Relaxed structures from a DFT study of the aqueous cleavage of the Si-N bond of Si(NH2)F2-NHSiH3 (a cluster model of silicon nitride) by H3PO4; 3 further explicit waters

They can include metastable forms and fragments. Learned potentials proposed many of the starting structures.

The reactants' complex (2 F, 15 H, 2 N, 7 O, 1 P and 2 Si atoms, singlet), relaxed in B3LYP-D4 in a continuum of water:
29
pbc="F F F"
N 0.047 1.61 -1.937
Si 1.164 2.192 -0.793
F 0.749 3.57 -0.067
F 2.456 2.651 -1.639
N 1.47 1.05 0.397
Si 1.935 1.212 2.066
O 0.703 -0.886 -2.854
P 0.25 -2.068 -1.916
O 0.941 -1.741 -0.538
O -1.304 -1.973 -1.684
O 0.611 -3.373 -2.51
O -1.823 -0.185 2.095
O -2.207 0.202 -0.588
O -0.165 -2.345 1.682
H -0.861 1.312 -1.556
H -0.091 2.16 -2.787
H 1.347 0.079 0.077
H 2.907 0.146 2.407
H 2.546 2.548 2.255
H 0.77 1.09 2.981
H 0.496 0.051 -2.523
H 0.472 -2.051 0.322
H -1.659 -1.123 -1.254
H -2.633 -0.353 2.603
H -1.358 0.516 2.581
H -2.114 0.127 0.394
H -3.15 0.348 -0.756
H -0.701 -3.154 1.664
H -0.798 -1.612 1.877

The products' complex (2 F, 15 H, 2 N, 7 O, 1 P and 2 Si atoms, singlet), relaxed in B3LYP-D4 in a continuum of water:
29
pbc="F F F"
N -1.503 0.619 1.918
Si -1.04 -1.192 1.419
F -1.92 -1.688 2.699
F -0.711 -2.801 1.006
N 0.286 1.854 -1.635
Si 0.926 0.537 -2.721
O 1.098 1.458 0.942
P 1.714 0.136 1.306
O 2.599 -0.535 0.303
O 0.561 -0.883 1.729
O 2.494 0.38 2.688
O -1.749 -0.877 -0.049
O 1.783 -3.082 -0.408
O -2.478 1.467 -1.313
H -1.392 0.775 2.924
H -0.871 1.285 1.45
H -0.764 1.822 -1.58
H 2.394 0.668 -2.727
H 0.339 0.793 -4.051
H 0.456 -0.728 -2.135
H 0.926 -3.132 0.05
H 2.112 -2.181 -0.178
H 0.631 1.745 -0.638
H -2.962 1.273 -2.13
H -1.718 -1.605 -0.69
H 3.044 -0.371 2.968
H -2.468 0.871 1.682
H -2.338 0.594 -0.88
H 0.549 2.797 -1.949

An intermediate (2 F, 15 H, 2 N, 7 O, 1 P and 2 Si atoms, singlet), relaxed in B3LYP-D4 in a continuum of water:
29
pbc="F F F"
N -0.639 1.154 -1.638
Si 0.767 -0.066 -1.113
F 1.693 0.625 -2.271
F 2.081 -1.084 -0.684
N -0.243 -1.424 -1.347
Si 0.149 -3.094 -1.071
O -0.935 0.009 1.899
P 0.279 1 1.756
O -0.067 2.428 1.966
O 0.903 0.759 0.345
O 1.324 0.49 2.799
O -0.122 3.815 -0.452
O -2.898 0.492 0.232
O 2.58 -1.609 1.973
H -0.384 2.136 -1.429
H -0.863 1.099 -2.637
H -1.204 -1.261 -1.644
H 0.555 -3.359 0.332
H 1.228 -3.588 -1.963
H -1.087 -3.867 -1.356
H -1.729 0.195 1.304
H -1.515 0.978 -1.122
H -0.066 3.394 0.437
H 0.756 4.196 -0.601
H 2.116 -2.433 2.195
H -3.447 -0.284 0.035
H -3.52 1.18 0.518
H 1.813 -0.368 2.532
H 2.475 -1.515 1.003

An intermediate (2 F, 15 H, 2 N, 7 O, 1 P and 2 Si atoms, singlet), relaxed in B3LYP-D4 in a continuum of water:
29
pbc="F F F"
N 1.671 -1.295 1.273
Si -0.171 -1.004 0.825
F -0.598 -2.305 1.82
F -0.272 0.057 2.18
N -2.066 -0.662 0.535
Si -2.542 0.668 -0.598
O 1.005 2.743 -0.455
P 1.305 1.241 -0.825
O 1.064 1.243 -2.379
O 0.179 0.395 -0.188
O 2.666 0.783 -0.425
O -0.074 -2.006 -0.581
O 0.517 -1.193 -3.061
O 0.264 2.757 2.056
H 2.291 -0.646 0.756
H 1.967 -2.246 1.04
H -2.486 -1.543 0.214
H -4.023 0.624 -0.653
H -1.991 0.38 -1.932
H -2.108 1.954 -0.03
H 0.888 0.303 -2.737
H 0.303 -1.562 -2.158
H -2.497 -0.494 1.452
H 1.291 -1.69 -3.367
H -0.235 -2.945 -0.415
H 0.071 1.802 2.176
H 1.85 -1.16 2.272
H 0.974 2.956 2.685
H 0.759 2.847 0.523

An intermediate (2 F, 15 H, 2 N, 7 O, 1 P and 2 Si atoms, singlet), relaxed in B3LYP-D4 in a continuum of water:
29
pbc="F F F"
N -0.768 -1.01 2.17
Si 0.396 -0.954 0.674
F -0.396 -2.227 0.048
F 1.651 -1.22 1.672
N 1.589 -1.02 -0.824
Si 3.125 -0.052 -0.755
O -2.474 0.792 0.082
P -1.147 1.675 0.063
O 0.02 0.59 0.314
O -1.19 2.6 1.238
O -0.898 2.248 -1.302
O -2.583 -0.783 -2.04
O -0.396 1.473 3.579
O -0.111 0.15 -2.826
H -1.752 -0.938 1.887
H -0.59 -0.208 2.812
H 1.031 -0.693 -1.645
H 4.123 -0.888 -0.062
H 2.838 1.193 -0.022
H 3.523 0.221 -2.151
H -0.683 -1.873 2.717
H 1.822 -2 -1.031
H -0.331 1.017 -2.391
H -2.534 -1.717 -1.784
H -1.704 -0.578 -2.442
H 0.534 1.704 3.724
H -0.656 1.958 2.753
H 0.133 0.354 -3.741
H -2.572 0.187 -0.719

An intermediate (2 F, 15 H, 2 N, 7 O, 1 P and 2 Si atoms, singlet), relaxed in B3LYP-D4 in a continuum of water:
29
pbc="F F F"
N 1.673 -1.227 1.294
Si -0.139 -0.94 0.802
F -0.573 -2.297 1.694
F -0.338 0.084 2.137
N -2.006 -0.697 0.369
Si -2.483 0.834 -0.486
O 0.912 2.738 -0.519
P 1.382 1.249 -0.867
O 1.356 1.129 -2.369
O 0.224 0.35 -0.268
O 2.676 0.924 -0.168
O 0.07 -2.072 -0.634
O 0.262 -1.206 -2.982
O 0.303 2.793 2.084
H 2.279 -0.488 0.878
H 2.029 -2.133 0.974
H -2.325 -1.502 -0.186
H -3.965 0.819 -0.488
H -1.985 0.782 -1.869
H -1.998 1.982 0.294
H 0.697 -0.311 -2.843
H 0.143 -1.745 -1.63
H -2.538 -0.776 1.246
H 0.889 -1.726 -3.509
H -0.213 -2.998 -0.576
H 0.076 1.847 2.191
H 1.797 -1.2 2.31
H 1.068 2.935 2.662
H 0.728 2.852 0.458

An intermediate (2 F, 15 H, 2 N, 7 O, 1 P and 2 Si atoms, singlet), relaxed in B3LYP-D4 in a continuum of water:
29
pbc="F F F"
N 1.903 1.358 -0.932
Si 0.175 1.162 -0.096
F -0.079 2.81 -0.328
F -1.385 0.939 0.549
N 0.885 1.284 1.576
Si -0.002 2.002 2.902
O 0.627 -3.086 0.258
P 0.215 -1.75 0.749
O 0.985 -1.306 2.046
O -1.342 -1.789 1.099
O 0.41 -0.596 -0.263
O -0.547 0.985 -1.835
O -0.318 -3.337 -2.329
O -1.866 -1.112 -2.467
H 2.585 0.677 -0.582
H 2.301 2.291 -0.781
H 1.854 1.61 1.583
H 0.979 2.32 3.97
H -0.722 3.25 2.544
H -0.988 1.034 3.437
H 0.038 -3.356 -1.409
H 1.052 -0.262 2.017
H -1.736 -0.892 1.118
H -0.829 -4.156 -2.421
H -1.059 1.75 -2.143
H -2.597 -1.24 -1.844
H 1.85 1.223 -1.946
H -1.321 -1.942 -2.406
H -1.069 0.128 -2.068
